Relaxed structures from a DFT study of SiH2I2 adsorbed on Si-terminated NbSi2(10-12)

They can include metastable forms and reference structures, such as a clean host or a free molecule. Learned potentials proposed many of the starting structures, and made any amorphous part.

A slab (H2I2Nb27Si61), relaxed in rev-vdW-DF2 with the first 45 atoms held:
92
Lattice="14.3393 0 0 -4.658 10.7008 0 0 0 25" pbc="T T F"
Si 10.837 1.617 6
Si 6.56 2.243 6.037
Si -0.275 5.184 6
Si 9.787 5.81 6.037
Si 2.952 8.751 6
Si -1.325 9.377 6.037
Si 13.782 0.504 6.487
Si 2.67 4.071 6.487
Si 5.897 7.638 6.487
Nb 8.364 0.541 6.881
Si 4.105 1.081 6.863
Nb 11.592 4.108 6.881
Si 7.332 4.648 6.863
Nb 0.479 7.674 6.881
Si 10.559 8.215 6.863
Nb 0.284 2.986 7.313
Nb 3.511 6.553 7.313
Nb 6.738 10.12 7.313
Nb 1.702 0.082 7.744
Nb 4.929 3.648 7.744
Nb 8.156 7.215 7.744
Si 9.119 3.031 7.763
Si -1.993 6.598 7.763
Si 1.234 10.165 7.763
Si 12.238 1.901 8.138
Si 1.126 5.468 8.138
Si 4.353 9.035 8.138
Si 6.803 2.023 8.588
Si 2.526 2.649 8.626
Si 10.03 5.59 8.588
Si 5.753 6.216 8.626
Si -1.082 9.157 8.588
Si 8.981 9.783 8.626
Si 9.748 0.911 9.076
Si -1.364 4.478 9.076
Si 1.863 8.045 9.076
Nb 4.331 0.947 9.47
Si 0.071 1.487 9.451
Nb 7.558 4.514 9.47
Si 3.298 5.054 9.451
Nb 10.785 8.081 9.47
Si 6.525 8.621 9.451
Nb 10.589 3.393 9.901
Nb -0.523 6.96 9.901
Nb 2.704 10.526 9.901
Nb 12.008 0.496 10.315
Si 5.107 3.439 10.337
Nb 0.887 4.067 10.302
Si 8.307 6.991 10.319
Nb 4.125 7.625 10.314
Si -2.805 10.558 10.311
Si 8.222 2.277 10.73
Si 11.452 5.876 10.722
Si 0.331 9.441 10.706
Si 12.844 3.066 11.138
Si 2.704 2.421 11.172
Si 5.97 5.981 11.249
Si 1.723 6.631 11.177
Si 4.956 10.201 11.187
Si 9.176 9.565 11.251
Si 5.693 1.337 11.671
Si 8.964 4.908 11.741
Si -2.174 8.481 11.677
Nb 0.32 1.371 12.02
Nb 3.526 4.952 12.03
Nb 6.764 8.51 12.043
Si 10.485 1.903 12.232
Si -0.639 5.461 12.224
Si 2.619 8.982 12.195
Nb 3.332 0.223 12.398
Nb 9.806 7.35 12.405
Nb 6.565 3.744 12.5
Nb 7.923 0.894 12.904
Si 1.175 3.785 12.932
Nb 11.273 4.484 12.89
Nb 0.072 7.987 12.858
Si 12.28 0.215 12.958
Si 4.424 7.32 12.962
Si 4.055 2.666 13.158
Si 7.399 6.223 13.233
Si -3.682 9.769 13.203
Si 12.925 2.609 13.499
Si 0.993 10.305 13.451
Si 8.975 3.26 13.58
Si 1.675 6.146 13.578
Si -2.201 6.933 13.568
Si 4.898 9.718 13.575
I 6.415 2.205 15.146
Si 9.061 3.675 15.888
I 11.398 4.789 15.998
H 8.203 4.753 16.459
H 9.236 2.552 16.857

A slab (H2I2Nb27Si61), relaxed in rev-vdW-DF2 with the first 45 atoms held:
92
Lattice="14.3393 0 0 -4.658 10.7008 0 0 0 25" pbc="T T F"
Si 10.837 1.617 6
Si 6.56 2.243 6.037
Si -0.275 5.184 6
Si 9.787 5.81 6.037
Si 2.952 8.751 6
Si -1.325 9.377 6.037
Si 13.782 0.504 6.487
Si 2.67 4.071 6.487
Si 5.897 7.638 6.487
Nb 8.364 0.541 6.881
Si 4.105 1.081 6.863
Nb 11.592 4.108 6.881
Si 7.332 4.648 6.863
Nb 0.479 7.674 6.881
Si 10.559 8.215 6.863
Nb 0.284 2.986 7.313
Nb 3.511 6.553 7.313
Nb 6.738 10.12 7.313
Nb 1.702 0.082 7.744
Nb 4.929 3.648 7.744
Nb 8.156 7.215 7.744
Si 9.119 3.031 7.763
Si -1.993 6.598 7.763
Si 1.234 10.165 7.763
Si 12.238 1.901 8.138
Si 1.126 5.468 8.138
Si 4.353 9.035 8.138
Si 6.803 2.023 8.588
Si 2.526 2.649 8.626
Si 10.03 5.59 8.588
Si 5.753 6.216 8.626
Si -1.082 9.157 8.588
Si 8.981 9.783 8.626
Si 9.748 0.911 9.076
Si -1.364 4.478 9.076
Si 1.863 8.045 9.076
Nb 4.331 0.947 9.47
Si 0.071 1.487 9.451
Nb 7.558 4.514 9.47
Si 3.298 5.054 9.451
Nb 10.785 8.081 9.47
Si 6.525 8.621 9.451
Nb 10.589 3.393 9.901
Nb -0.523 6.96 9.901
Nb 2.704 10.526 9.901
Nb 12.003 0.498 10.295
Si 5.083 3.419 10.326
Nb 0.895 4.057 10.308
Si 8.324 7.008 10.332
Nb 4.123 7.627 10.295
Si -2.777 10.565 10.311
Si 8.208 2.302 10.697
Si 11.454 5.857 10.744
Si 0.336 9.444 10.7
Si 2.726 2.424 11.238
Si 12.844 3.065 11.153
Si 1.727 6.63 11.162
Si 9.18 9.567 11.202
Si 4.943 10.194 11.163
Si 5.917 5.985 11.266
Si 5.701 1.336 11.71
Si 8.944 4.896 11.708
Si -2.179 8.437 11.745
Nb 0.3 1.392 12.031
Nb 3.523 4.941 12.035
Nb 6.746 8.54 12.012
Si 10.523 1.824 12.167
Si -0.641 5.456 12.165
Si 2.58 9.023 12.2
Nb 3.369 0.2 12.412
Nb 6.584 3.765 12.422
Nb 9.802 7.39 12.51
Nb 7.96 0.838 12.838
Nb 0.109 8.031 12.843
Si 12.291 0.2 12.933
Si 1.153 3.82 12.949
Nb 11.194 4.412 12.928
Si 4.349 7.358 12.933
Si 7.475 6.353 13.145
Si -3.663 9.881 13.126
Si 4.152 2.64 13.215
Si 8.944 3.102 13.455
Si 12.873 2.606 13.551
Si 1.729 6.188 13.562
Si 4.896 9.699 13.576
Si 1.043 10.424 13.589
Si -1.992 6.843 13.697
H 9.894 8.764 14.015
H 10.446 4.629 14.717
Si 10.349 6.248 14.705
I 6.64 5.01 15.19
I 10.137 6.583 17.132

A slab (H2I2Nb27Si61), relaxed in rev-vdW-DF2 with the first 45 atoms held:
92
Lattice="14.3393 0 0 -4.658 10.7008 0 0 0 25" pbc="T T F"
Si 10.837 1.617 6
Si 6.56 2.243 6.037
Si -0.275 5.184 6
Si 9.787 5.81 6.037
Si 2.952 8.751 6
Si -1.325 9.377 6.037
Si 13.782 0.504 6.487
Si 2.67 4.071 6.487
Si 5.897 7.638 6.487
Nb 8.364 0.541 6.881
Si 4.105 1.081 6.863
Nb 11.592 4.108 6.881
Si 7.332 4.648 6.863
Nb 0.479 7.674 6.881
Si 10.559 8.215 6.863
Nb 0.284 2.986 7.313
Nb 3.511 6.553 7.313
Nb 6.738 10.12 7.313
Nb 1.702 0.082 7.744
Nb 4.929 3.648 7.744
Nb 8.156 7.215 7.744
Si 9.119 3.031 7.763
Si -1.993 6.598 7.763
Si 1.234 10.165 7.763
Si 12.238 1.901 8.138
Si 1.126 5.468 8.138
Si 4.353 9.035 8.138
Si 6.803 2.023 8.588
Si 2.526 2.649 8.626
Si 10.03 5.59 8.588
Si 5.753 6.216 8.626
Si -1.082 9.157 8.588
Si 8.981 9.783 8.626
Si 9.748 0.911 9.076
Si -1.364 4.478 9.076
Si 1.863 8.045 9.076
Nb 4.331 0.947 9.47
Si 0.071 1.487 9.451
Nb 7.558 4.514 9.47
Si 3.298 5.054 9.451
Nb 10.785 8.081 9.47
Si 6.525 8.621 9.451
Nb 10.589 3.393 9.901
Nb -0.523 6.96 9.901
Nb 2.704 10.526 9.901
Nb 12.009 0.488 10.309
Si 5.075 3.416 10.311
Nb 0.891 4.053 10.304
Si 8.338 7.012 10.331
Nb 4.109 7.638 10.308
Si -2.803 10.552 10.32
Si 8.218 2.278 10.726
Si 11.453 5.883 10.719
Si 0.328 9.442 10.705
Si 12.836 3.059 11.176
Si 5.908 5.983 11.164
Si 1.727 6.626 11.171
Si 4.944 10.222 11.165
Si 2.727 2.429 11.251
Si 9.181 9.55 11.258
Si 5.728 1.335 11.715
Si 8.96 4.924 11.706
Si -2.183 8.447 11.724
Nb 0.313 1.377 12.035
Nb 3.537 4.941 12.03
Nb 6.751 8.513 12.003
Si -0.629 5.445 12.185
Si 2.589 8.994 12.203
Si 10.478 1.894 12.25
Nb 3.361 0.204 12.404
Nb 6.556 3.795 12.386
Nb 9.81 7.335 12.482
Nb 11.232 4.45 12.838
Nb 7.983 0.864 12.935
Si 1.165 3.777 12.942
Nb 0.087 7.994 12.851
Si 12.275 0.185 12.961
Si 4.412 7.285 12.954
Si 4.214 2.642 13.199
Si 7.326 6.255 13.155
Si -3.666 9.8 13.195
Si 8.867 3.301 13.537
Si 4.917 9.628 13.509
Si 1.004 10.359 13.517
Si 12.795 2.554 13.567
Si 1.691 6.141 13.564
Si -2.13 6.816 13.59
I 8.986 6.77 15.385
Si 8.611 3.774 15.817
I 7.955 1.169 15.941
H 7.328 4.295 16.361
H 9.716 3.85 16.817

A slab (H2I2Nb27Si61), relaxed in rev-vdW-DF2 with the first 45 atoms held:
92
Lattice="14.3393 0 0 -4.658 10.7008 0 0 0 25" pbc="T T F"
Si 10.837 1.617 6
Si 6.56 2.243 6.037
Si -0.275 5.184 6
Si 9.787 5.81 6.037
Si 2.952 8.751 6
Si -1.325 9.377 6.037
Si 13.782 0.504 6.487
Si 2.67 4.071 6.487
Si 5.897 7.638 6.487
Nb 8.364 0.541 6.881
Si 4.105 1.081 6.863
Nb 11.592 4.108 6.881
Si 7.332 4.648 6.863
Nb 0.479 7.674 6.881
Si 10.559 8.215 6.863
Nb 0.284 2.986 7.313
Nb 3.511 6.553 7.313
Nb 6.738 10.12 7.313
Nb 1.702 0.082 7.744
Nb 4.929 3.648 7.744
Nb 8.156 7.215 7.744
Si 9.119 3.031 7.763
Si -1.993 6.598 7.763
Si 1.234 10.165 7.763
Si 12.238 1.901 8.138
Si 1.126 5.468 8.138
Si 4.353 9.035 8.138
Si 6.803 2.023 8.588
Si 2.526 2.649 8.626
Si 10.03 5.59 8.588
Si 5.753 6.216 8.626
Si -1.082 9.157 8.588
Si 8.981 9.783 8.626
Si 9.748 0.911 9.076
Si -1.364 4.478 9.076
Si 1.863 8.045 9.076
Nb 4.331 0.947 9.47
Si 0.071 1.487 9.451
Nb 7.558 4.514 9.47
Si 3.298 5.054 9.451
Nb 10.785 8.081 9.47
Si 6.525 8.621 9.451
Nb 10.589 3.393 9.901
Nb -0.523 6.96 9.901
Nb 2.704 10.526 9.901
Nb 12.001 0.495 10.306
Si 5.099 3.429 10.322
Si 8.303 6.985 10.324
Nb 4.127 7.627 10.306
Si -2.805 10.556 10.322
Nb 0.905 4.066 10.382
Si 8.218 2.305 10.713
Si 11.422 5.87 10.71
Si 0.338 9.447 10.721
Si 2.789 2.401 11.152
Si 12.847 3.078 11.21
Si 1.763 6.679 11.162
Si 9.175 9.563 11.226
Si 4.952 10.199 11.177
Si 5.967 6.001 11.255
Si 5.711 1.342 11.695
Si 8.919 4.896 11.727
Si -2.19 8.472 11.704
Nb 0.303 1.373 12.042
Nb 3.552 4.942 12.031
Nb 6.766 8.517 12.036
Si -0.742 5.448 12.14
Si 10.459 1.895 12.213
Si 2.586 9.026 12.203
Nb 3.355 0.206 12.409
Nb 6.571 3.773 12.423
Nb 9.799 7.349 12.41
Si 12.26 0.203 12.943
Nb 7.966 0.885 12.852
Nb 11.177 4.438 12.875
Nb 0.081 8.002 12.883
Si 4.411 7.335 12.955
Si 1.556 3.419 13.112
Si 4.134 2.64 13.249
Si 7.406 6.205 13.233
Si -3.737 9.783 13.195
Si 1.389 5.761 13.33
Si 12.735 2.535 13.592
Si 8.903 3.279 13.604
Si -2.259 6.822 13.556
Si 4.931 9.728 13.571
Si 1.034 10.402 13.626
H 1.212 7.143 14.261
Si -0.781 8.536 15.258
H -1.974 9.354 15.653
I 0.986 10.271 16.425
I -0.815 6.661 16.944

A slab (H2I2Nb27Si61), relaxed in rev-vdW-DF2 with the first 45 atoms held:
92
Lattice="14.3393 0 0 -4.658 10.7008 0 0 0 25" pbc="T T F"
Si 10.837 1.617 6
Si 6.56 2.243 6.037
Si -0.275 5.184 6
Si 9.787 5.81 6.037
Si 2.952 8.751 6
Si -1.325 9.377 6.037
Si 13.782 0.504 6.487
Si 2.67 4.071 6.487
Si 5.897 7.638 6.487
Nb 8.364 0.541 6.881
Si 4.105 1.081 6.863
Nb 11.592 4.108 6.881
Si 7.332 4.648 6.863
Nb 0.479 7.674 6.881
Si 10.559 8.215 6.863
Nb 0.284 2.986 7.313
Nb 3.511 6.553 7.313
Nb 6.738 10.12 7.313
Nb 1.702 0.082 7.744
Nb 4.929 3.648 7.744
Nb 8.156 7.215 7.744
Si 9.119 3.031 7.763
Si -1.993 6.598 7.763
Si 1.234 10.165 7.763
Si 12.238 1.901 8.138
Si 1.126 5.468 8.138
Si 4.353 9.035 8.138
Si 6.803 2.023 8.588
Si 2.526 2.649 8.626
Si 10.03 5.59 8.588
Si 5.753 6.216 8.626
Si -1.082 9.157 8.588
Si 8.981 9.783 8.626
Si 9.748 0.911 9.076
Si -1.364 4.478 9.076
Si 1.863 8.045 9.076
Nb 4.331 0.947 9.47
Si 0.071 1.487 9.451
Nb 7.558 4.514 9.47
Si 3.298 5.054 9.451
Nb 10.785 8.081 9.47
Si 6.525 8.621 9.451
Nb 10.589 3.393 9.901
Nb -0.523 6.96 9.901
Nb 2.704 10.526 9.901
Nb 12.007 0.49 10.304
Si 5.104 3.435 10.341
Nb 0.883 4.066 10.302
Si 8.313 6.99 10.325
Nb 4.12 7.627 10.301
Si -2.804 10.554 10.327
Si 8.21 2.327 10.716
Si 11.442 5.869 10.711
Si 0.338 9.434 10.713
Si 2.69 2.414 11.196
Si 12.835 3.068 11.176
Si 1.716 6.633 11.176
Si 4.965 10.19 11.162
Si 5.942 5.981 11.258
Si 9.181 9.566 11.263
Si 5.717 1.347 11.712
Si 8.928 4.885 11.711
Si -2.179 8.458 11.712
Nb 0.303 1.381 12.039
Nb 3.514 4.942 12.028
Nb 6.762 8.511 12.04
Si 10.48 1.873 12.184
Si -0.65 5.462 12.216
Si 2.602 8.979 12.228
Nb 3.357 0.208 12.42
Nb 9.81 7.336 12.415
Nb 6.572 3.769 12.491
Nb 8.003 0.85 12.833
Si 12.247 0.232 12.941
Si 1.151 3.792 12.935
Nb 11.189 4.448 12.868
Si 4.413 7.351 12.923
Nb 0.079 8.005 12.869
Si 4.106 2.656 13.173
Si 7.443 6.227 13.193
Si -3.677 9.772 13.214
Si 1.04 10.378 13.515
Si 12.831 2.62 13.576
Si 8.979 3.236 13.565
Si 1.719 6.179 13.579
Si -2.196 6.861 13.607
Si 5.005 9.731 13.706
Si 7.763 1.091 15.427
I 6.011 3.163 15.504
I 5.441 9.18 16.162
H 8.79 1.746 16.309
H 7.019 0.179 16.36
